Relaxed crystal structures

BiMn6O8 (Fm-3m), relaxed in r2SCAN:
{"group": "Fm-3m", "cell": {"a": 8.971}, "sites": [["Bi", "4a", 0, 0, 0], ["Mn", "24d", 0, 0.25, 0.25], ["O", "8c", 0.25, 0.25, 0.25], ["O", "24e", 0.2455, 0, 0]]}

Mn5O6 (C2), relaxed in r2SCAN:
{"group": "C2", "cell": {"a": 10.235, "b": 4.909, "c": 7.078, "beta": 133.01}, "sites": [["Mn", "2a", 0, 0, 0], ["Mn", "4c", 0.0905, 0.5263, 0.7968], ["Mn", "4c", 0.1827, 0.9933, 0.5947], ["O", "2b", 0, 0.2564, 0.5], ["O", "2b", 0, 0.77, 0.5], ["O", "4c", 0.1424, 0.7492, 0.3152], ["O", "4c", 0.1775, 0.2678, 0.0713]]}

Mn5O6 (C2/m), relaxed in r2SCAN:
{"group": "C2/m", "cell": {"a": 9.241, "b": 4.538, "c": 5.956, "beta": 107.93}, "sites": [["Mn", "2c", 0, 0, 0.5], ["Mn", "4i", 0.3434, 0, 0.683], ["Mn", "4i", 0.3259, 0, 0.1584], ["O", "2b", 0, 0.5, 0], ["O", "2d", 0, 0.5, 0.5], ["O", "4i", 0.1771, 0, 0.3634], ["O", "4i", 0.1757, 0, 0.822]]}
